Relaxed surfaces of LiLa3HfTiO9 (P1)

Miller indices refer to the conventional cell with roughly a = 5.6 Å, b = 5.7 Å, c = 12.7 Å, alpha = 102.7°, beta = 102.8°, gamma = 90.1°. A slab's termination, or an adsorbate's site, needn't be the most stable one. Unless it was free, the lattice is the bulk crystal's, which may come from another functional.

A (001) slab (2 Hf, 6 La, 2 Li, 18 O and 2 Ti atoms), relaxed in r2SCAN with the first 12 atoms held:
30
Lattice="5.6198 0 0 -0.007 5.685 0 0 0 27.6871" pbc="T T F"
O 1.744 1.095 11.885
O 1.093 3.946 11.872
O 3.247 2.837 13.545
O 5.136 5.608 13.503
La 2.827 0.125 13.891
La 5.609 3.081 13.881
O 1.277 1.676 15.248
O 1.623 4.372 15.271
Li 0.015 0.022 15.631
Ti 2.747 2.819 15.728
O 3.901 1.259 15.892
O 4.319 3.978 15.898
O 4.08 4.515 8.019
La 5.445 3.291 9.189
La 2.898 0.153 9.258
O 2.202 2.62 9.502
O 0.647 5.448 9.564
O 4.466 1.656 10.959
O 3.987 4.484 11.008
Hf 2.749 2.849 11.423
Hf 0.037 0.068 11.503
La 5.547 2.594 17.427
O 0.527 0.109 17.531
O 2.342 2.896 17.592
La 2.873 5.481 17.709
O 4.568 4.113 19.06
O 4.489 1.311 19.196
Ti 0.031 5.564 19.276
Li 3.325 2.763 19.482
O 1.71 5.432 19.824

A (-113) slab (8 Hf, 24 La, 8 Li, 72 O and 8 Ti atoms), relaxed in r2SCAN with the first 47 atoms held:
120
Lattice="7.989 0 0 -0.1018 16.9947 0 0 0 27.0129" pbc="T T F"
O 5.863 0.011 11.793
La 2.093 8.646 11.892
La 6.023 8.722 11.955
Ti 3.844 11.469 12.116
La 6.146 2.509 12.241
Hf -0.034 5.668 12.235
Hf 3.999 5.665 12.235
Li -0.067 11.415 12.199
O 5.772 11.804 12.213
Li 0.002 0.001 12.262
La 2.132 2.601 12.323
O 1.944 5.118 12.345
O 5.953 6.275 12.336
O 1.998 10.957 12.281
La 5.646 14.293 12.321
La 1.747 14.391 12.377
Ti 3.882 16.953 12.374
O 2.068 0.019 12.785
O 4.287 1.569 13.391
O 3.483 7.345 13.434
O 3.544 12.935 13.362
O 7.597 15.272 13.417
O 7.485 4.07 13.514
O 7.507 9.706 13.499
O 4.3 15.824 13.79
O 4.207 10.161 13.897
O 0.119 12.629 13.934
O 7.592 1.258 14.019
O 4.188 4.618 14
O 0.294 6.772 13.995
O 1.822 2.827 14.632
La 6.041 11.462 14.732
La 1.983 11.538 14.794
Li 3.882 14.231 15.039
Ti 7.792 14.285 14.955
Li 3.95 2.817 15.101
La 2.105 5.325 15.08
Hf -0.041 8.481 15.074
Hf 3.914 8.484 15.075
O 5.946 13.773 15.121
O 1.732 14.62 15.052
La 1.707 0.115 15.161
La 5.797 0.213 15.217
Ti 7.932 2.774 15.214
La 6.081 5.417 15.163
O 5.892 7.934 15.184
O 1.913 9.091 15.175
O 0.036 4.291 8.073
O 0.298 7.069 8.264
O 4.151 4.593 8.412
O 3.941 10.845 8.42
O 0.311 0.932 8.479
O 7.782 12.444 8.544
O 4.146 16.29 8.515
La 6.314 5.672 8.775
La 1.994 5.588 8.965
O 1.814 14.187 9.133
Hf 0.082 2.689 9.31
Li 3.821 9.088 9.292
La 1.969 11.524 9.256
La 2.08 16.608 9.334
La 6.082 16.752 9.44
O 5.988 2.338 9.499
O 6.09 7.919 9.502
Ti -0.042 8.39 9.498
O 1.747 9.09 9.545
La 5.763 11.611 9.478
Hf 4.068 2.936 9.553
Li 3.926 14.392 9.573
O 2.049 3.282 9.664
Ti 0.016 13.935 9.672
O 6.018 14.175 9.862
O 7.372 10.022 10.426
O 0.175 15.7 10.546
O 7.484 4.572 10.637
O 3.553 1.255 10.708
O 3.354 6.747 10.657
O 3.681 12.55 10.665
O 0.241 7.394 11.102
O 4.142 9.795 11.137
O 0.204 1.872 11.238
O 4.34 3.896 11.243
O 0.304 13.001 11.175
O 3.58 15.399 11.264
O 6.028 2.853 15.635
O 3.644 1.129 16.211
O 0.223 4.418 16.209
O 7.562 10.248 16.24
O 3.723 12.412 16.211
O 3.451 6.877 16.337
O 7.52 15.691 16.304
O 0.332 1.641 16.662
O 4.089 15.431 16.793
O 0.14 7.432 16.87
O 4.222 9.574 16.945
O 3.675 4.156 16.979
O 0.125 13.015 17.095
La 5.799 14.238 17.545
La 2.096 14.391 17.543
Li 7.796 0.107 17.639
O 5.769 5.714 17.687
O 5.786 0.34 17.831
Ti 3.841 0.358 17.824
Li 7.916 5.403 17.901
Ti 3.777 5.837 17.871
La 6.008 8.154 17.935
Hf 7.872 11.122 17.947
Hf 3.904 11.479 17.886
La 5.837 2.912 17.998
O 1.97 16.63 18.001
La 1.726 3.079 18.091
La 1.908 8.32 18.096
O 1.959 10.903 18.145
O 5.934 11.655 18.218
O 2.005 5.657 18.38
O 3.776 13.295 18.745
O 3.717 1.846 18.87
O 7.725 3.544 18.942
O 3.992 7.426 18.926
O 7.788 9.356 18.931

A (-111) slab (6 Hf, 18 La, 6 Li, 54 O and 6 Ti atoms), relaxed in r2SCAN with the first 33 atoms held:
90
Lattice="7.989 0 0 -0.0094 12.7026 0 0 0 27.1013" pbc="T T F"
O 1.824 9.331 11.406
O 3.559 6.88 11.619
O 4.287 0.899 11.684
O 7.592 0.34 12.106
O 0.259 7.108 12.178
O 1.944 4.541 12.334
Hf 3.999 5.079 12.48
Hf 7.955 5.082 12.482
La 1.698 11.51 12.616
La 5.787 11.572 12.71
O 5.953 5.58 12.843
O 7.485 3.081 12.912
O 7.585 9.83 12.94
O 4.159 9.3 13.315
O 1.822 1.469 13.356
La 2.093 7.9 13.507
O 4.188 3.354 13.591
La 6.023 7.94 13.596
Li 3.95 1.251 13.771
Ti 7.932 1.162 13.853
O 3.649 11.896 14.034
O 6.017 1.033 14.247
O 3.483 6.046 14.304
O 0.294 5.284 14.549
O 0.351 12.222 14.614
La 2.105 3.504 14.874
O 1.998 9.793 14.888
La 6.081 3.549 14.988
Li 7.922 10.239 15.019
Ti 3.844 10.325 14.969
O 5.772 10.581 15.205
O 7.507 8.13 15.418
O 0.246 2.148 15.482
O 7.952 5.77 8.14
O 6.088 3.435 8.436
O 3.797 11.611 8.391
O 4.305 5.805 8.539
Hf 4.154 3.817 8.81
Hf 0.061 3.901 8.794
O 2.104 4.112 8.976
O 3.625 8.688 9.093
La 5.577 10.31 9.143
O 3.734 1.823 9.223
La 2.042 10.359 9.194
O 0.347 8.224 9.43
La 6.315 6.615 9.455
La 2.315 6.743 9.511
O 5.913 0.02 9.722
O 0.236 2.102 9.817
Ti 4.061 0.089 9.88
Li 7.93 0.006 10.173
O 7.718 10.682 10.264
O 2.059 12.454 10.446
O 7.468 4.707 10.53
O 4.392 4.005 10.761
O 4.32 10.899 10.915
La 6.171 2.188 11.03
O 6.072 8.512 10.99
La 2.157 2.261 11.126
Ti 7.902 9.042 11.125
Li 3.97 8.904 11.26
O 3.678 1.607 15.858
O 4.152 8.387 16.003
O 5.875 5.781 16.13
Hf 7.922 6.348 16.334
Hf 3.905 6.369 16.262
La 5.724 0.086 16.398
La 1.885 0.239 16.37
O 3.49 4.375 16.628
O 1.891 6.782 16.71
O 3.542 10.98 16.816
O 0.075 10.444 17.009
O 5.8 2.749 17.238
La 6.083 9.044 17.341
La 1.991 9.193 17.288
Li 0.013 2.492 17.404
O 0.088 4.597 17.525
O 7.82 0.344 17.799
Ti 3.926 2.313 17.762
O 2.017 2.471 17.792
O 7.299 7.25 18.075
O 4.159 0.613 18.255
O 4.124 6.426 18.331
La 5.868 4.906 18.505
La 2.203 4.745 18.559
Ti 7.948 11.417 18.578
Li 3.506 11.655 18.771
O 6.329 10.732 18.97
O 1.672 10.899 19.034
O 4.09 3.578 19.219

A (20-1) slab (8 Hf, 24 La, 8 Li, 72 O and 8 Ti atoms), relaxed in r2SCAN with the first 48 atoms held:
120
Lattice="5.6851 0 0 0.0943 24.133 0 0 0 26.6455" pbc="T T F"
O 2.686 2.009 11.433
O 2.957 10.032 11.447
O 2.81 18.088 11.45
La 5.488 22.175 11.841
Hf 2.866 4.045 11.917
La 0.121 6.411 11.944
Ti 2.816 8.247 11.867
Li 2.887 12.069 11.931
La 0.344 13.865 11.877
Hf 2.943 16.109 11.942
La 0.283 18.467 11.92
Li 2.908 20.217 11.941
La 0.197 1.805 11.951
La 5.432 10.138 11.985
Ti 2.891 24.025 11.957
O 2.833 6.064 12.368
O 2.714 14.123 12.443
O 3.04 22.227 12.401
O 4.396 0.34 13.012
O 1.254 8.412 13.018
O 1.146 16.458 13.025
O 4.491 3.577 13.089
O 1.104 11.724 13.166
O 4.561 19.835 13.206
O 3.972 8.418 13.44
O 1.706 0.321 13.49
O 1.674 3.591 13.589
O 1.572 19.858 13.555
O 4.086 11.714 13.658
O 3.979 16.472 13.673
O 5.572 14.077 14.243
O 5.602 6.023 14.26
O 0.158 22.099 14.257
Li 5.679 0.003 14.741
La 3.136 1.799 14.687
La 3.075 6.402 14.73
La 2.595 10.109 14.651
Hf 0.068 16.112 14.727
Ti 5.702 20.315 14.677
Hf 0.05 4.044 14.752
Li 5.7 8.152 14.751
Ti 5.683 11.96 14.767
La 3.083 13.872 14.761
La 3.007 18.478 14.754
La 2.634 22.206 14.795
O 0.147 10.162 15.211
O 5.719 18.132 15.177
O 5.506 2.057 15.253
O 2.549 0.09 7.946
O 1.679 20.065 8.016
O 3.455 8.293 8.093
O 3.884 12.065 8.177
O 1.959 3.979 8.285
O 3.774 16.258 8.251
O 0.21 14.123 8.494
O 5.424 5.997 8.729
La 2.706 14.011 8.8
O 0.157 22.173 8.91
La 3.026 1.926 9.027
La 3.031 6.285 8.953
La 2.735 22.353 8.957
Li 5.371 8.068 9.091
La 2.702 10.051 9.07
La 2.815 18.345 9.096
Ti 0.232 20.402 9.099
Hf 0.218 4.13 9.194
Ti 5.466 12.089 9.191
Hf 5.526 16.034 9.153
O 0.113 10.287 9.307
Li 5.741 24.121 9.348
O 5.482 2.105 9.371
O 0.273 18.017 9.354
O 4.11 20.221 9.697
O 1.55 12.453 10.041
O 3.975 4.316 10.269
O 1.693 15.669 10.259
O 1.699 7.74 10.405
O 4.072 23.789 10.447
O 1.105 20.407 10.735
O 4.439 7.896 10.833
O 4.611 12.335 10.761
O 4.644 15.683 10.861
O 1.29 23.853 10.878
O 1.031 4.346 10.975
O 1.874 15.887 15.674
O 3.887 4.351 15.785
O 1.607 12.331 15.812
O 4.164 20.475 15.808
O 1.703 7.884 15.885
O 3.944 23.937 15.857
O 4.55 12.382 16.238
O 1.277 20.472 16.151
O 4.631 15.68 16.421
O 1.099 4.312 16.489
O 4.318 7.599 16.655
O 1.288 23.97 16.754
O 3.188 18.092 17.229
O 2.974 9.913 17.287
Li 2.889 12.201 17.32
Li 2.887 20.254 17.327
O 2.658 2.073 17.413
Ti 2.575 8.119 17.449
Hf 2.741 16.059 17.433
Hf 3.016 4.102 17.519
Ti 3.099 23.973 17.488
La 0.109 1.842 17.55
La 5.505 10.159 17.593
La 5.67 18.31 17.604
La 5.597 22.006 17.645
La 0.259 13.847 17.714
La 0.075 6.143 17.757
O 2.72 14.095 17.777
O 3.037 22.202 17.751
O 2.576 6.028 17.988
O 1.031 16.325 18.386
O 4.53 0.172 18.501
O 4.745 4.006 18.456
O 1.025 8.193 18.488
O 0.253 11.916 18.719
O 5.552 20.166 18.727

A (02-1) slab (8 Hf, 24 La, 8 Li, 72 O and 8 Ti atoms), relaxed in r2SCAN with the first 48 atoms held:
120
Lattice="5.6198 0 0 -0.0091 24.1332 0 0 0 26.7366" pbc="T T F"
La 0.052 1.919 11.717
La 5.523 14.016 11.726
O 3.316 10.001 11.826
O 2.302 22.114 11.844
O 2.325 6.035 11.905
Ti 2.834 0.098 11.963
Li 2.816 3.906 11.996
Hf 2.816 8.014 12.047
Li 2.803 12.054 12.007
Ti 2.738 15.876 11.95
O 3.238 18.059 11.976
Hf 2.787 20.078 12.017
O 3.277 1.896 12.12
La 0.009 5.645 12.105
O 2.318 14.091 12.084
La 0.014 10.251 12.199
La 5.6 17.722 12.22
La 5.555 22.324 12.299
O 1.232 0.329 13.068
O 4.546 7.647 13.084
O 4.309 15.702 13.108
O 1.084 19.728 13.092
O 1.083 3.64 13.232
O 4.529 12.405 13.209
O 1.614 16.326 13.505
O 3.956 20.54 13.645
O 3.878 23.778 13.563
O 4.079 4.282 13.652
O 1.651 8.46 13.671
O 1.551 11.73 13.716
La 2.714 1.938 14.568
La 2.854 13.975 14.559
O 5.113 10.036 14.687
O 5.127 18.09 14.748
O 0.498 22.057 14.669
Ti 5.549 3.798 14.793
O 0.429 5.981 14.819
Ti 0.017 12.153 14.806
Li -0.001 15.962 14.838
Li 5.605 24.11 14.849
O 5.129 2.013 14.926
Hf 5.598 8.001 14.86
La 2.811 17.701 14.948
Hf -0.002 20.069 14.89
O 0.46 13.951 14.962
La 2.816 22.306 15.042
La 2.791 5.644 15.062
La 2.746 10.246 15.141
O 3.878 4.171 8.141
O 2.159 16.108 8.135
O 1.71 11.86 8.16
O 3.464 24.044 8.153
O 1.87 8.034 8.316
O 3.747 20.144 8.33
La 2.876 1.826 8.933
O 5.22 10.018 8.923
La 2.692 14.153 8.949
O 0.457 22.012 8.979
Li 5.325 23.919 9.137
Hf 0.152 8.06 9.225
Ti 0.216 12.019 9.216
Li 0.319 16.21 9.209
La 2.956 17.883 9.207
La 2.741 22.21 9.198
O 5.254 2.089 9.263
Ti 5.331 3.955 9.256
La 2.684 5.82 9.3
O 0.172 5.986 9.259
O 0.345 13.891 9.29
Hf 5.46 20.11 9.3
La 2.879 10.172 9.357
O 5.334 18.071 9.389
O 1.507 3.805 10.033
O 4.053 12.242 10.002
O 3.891 7.756 10.248
O 1.746 19.78 10.285
O 1.709 0.377 10.446
O 3.903 15.683 10.456
O 4.414 4.159 10.814
O 1.115 11.716 10.78
O 1.071 8.45 10.918
O 1.212 16.219 10.912
O 4.398 23.852 10.936
O 4.552 20.503 11.006
O 1.535 3.635 15.915
O 3.849 7.724 15.906
O 4.006 12.347 15.895
O 1.738 0.237 16.018
O 3.918 15.749 16.008
O 1.736 19.705 15.959
O 4.435 4.267 16.352
O 1.058 11.685 16.405
O 1.111 8.36 16.551
O 1.369 16.416 16.721
O 4.533 20.368 16.674
O 4.341 23.721 16.939
La 5.548 2.07 17.502
La 0.082 13.908 17.49
Ti 2.637 0.185 17.598
O 2.406 6.014 17.613
O 3.125 9.995 17.611
Ti 3.038 15.834 17.599
O 2.414 22.035 17.602
Li 2.475 3.84 17.683
La 0.044 5.732 17.748
Hf 2.987 7.952 17.658
Li 3.129 12.173 17.685
La 5.573 17.881 17.721
O 3.192 18.052 17.747
Hf 2.636 19.993 17.66
O 3.133 1.893 17.781
O 2.482 14.147 17.827
La 5.514 10.244 17.901
La 0.107 22.235 18.021
O 0.569 3.807 18.645
O 4.629 15.938 18.582
O 1.12 0.052 18.683
O 4.659 7.812 18.656
O 4.965 12.203 18.666
O 0.975 19.888 18.713

A (10-2) slab (6 Hf, 18 La, 6 Li, 54 O and 6 Ti atoms), relaxed in r2SCAN with the first 38 atoms held:
90
Lattice="5.6851 0 0 -2.8057 14.722 0 0 0 30.2685" pbc="T T F"
O 1.086 7.829 12.144
La 3.136 4.663 12.164
O 2.945 0.316 12.412
O 2.826 10.051 12.426
O -0.179 5.198 12.48
Li -0.006 3.222 13.236
Hf 2.859 8.137 13.213
Li 0.008 13.127 13.185
O 0.064 1.274 14.006
O 2.679 6.192 13.982
O -0.09 11.101 14.001
La 3.068 11.68 14.17
La 2.539 1.67 14.386
O 3.896 3.646 14.446
O -1.201 8.425 14.442
O 1.661 13.538 14.441
La 0.19 6.321 14.524
O -1.328 13.757 14.714
O 1.667 8.722 14.844
O 1.193 3.919 14.855
Ti 5.608 0.052 15.372
Hf 0.043 9.76 15.538
Ti 2.79 4.756 15.624
O 4.046 0.846 16.222
O 4.389 5.727 16.232
O -1.754 10.666 16.226
La 0.107 13.312 16.487
O 1.079 1.092 16.564
La -0.298 3.172 16.588
O 1.699 5.985 16.635
O 1.079 11.049 16.75
La 3.129 7.882 16.77
O 2.938 3.536 17.018
O 2.819 13.271 17.032
O -0.186 8.418 17.086
Li 2.807 1.625 17.791
Li -0.013 6.441 17.842
Hf 2.853 11.357 17.82
O 2.825 6.887 7.892
O 1.876 3.482 8.427
Hf 2.842 5.159 8.724
Li 0.104 9.707 8.989
O 3.07 12.865 9.368
O -0.241 7.999 9.556
La 3.057 8.368 9.608
La 0.145 2.746 9.762
O 4.534 4.971 9.776
O 1.649 10.296 9.809
O 4.024 0.588 9.922
La -0.286 13.312 9.875
O -1.249 10.604 9.991
O 1.32 0.65 10.227
O 1.815 5.738 10.28
Ti 2.845 11.585 10.537
Hf 0.028 6.548 10.906
Ti 2.863 1.494 11.066
O 1.264 12.427 11.513
O 4.325 2.603 11.62
O 3.877 7.31 11.637
O 1.638 2.852 11.68
La 0.155 10.126 11.882
O -1.66 12.621 11.876
La 2.63 14.578 11.977
O 0.101 4.531 18.525
O 2.675 9.405 18.558
O -0.119 14.252 18.56
La 0.037 0.001 18.968
La 2.609 5.031 19.034
O 4.386 2.07 19.128
O 4.025 6.884 19.149
La 0.228 9.576 19.1
O -1.205 11.59 19.058
O 1.714 12.027 19.448
O 1.322 2.025 19.478
O 1.275 7.096 19.574
Ti -0.018 3.36 19.873
Hf 0.063 13.134 20.288
Ti 2.86 8.049 20.468
O -1.785 13.714 20.81
O 4.211 4.05 20.862
O -1.207 9.044 20.935
La 2.955 1.922 20.995
O 1.22 4.242 20.957
La -0.292 6.286 21.108
O 1.122 14.638 21.07
O 1.737 9.355 21.202
La 3.238 11.357 21.212
O 3.145 6.785 21.678
O -0.168 11.636 21.689
Li 0.174 9.884 21.991
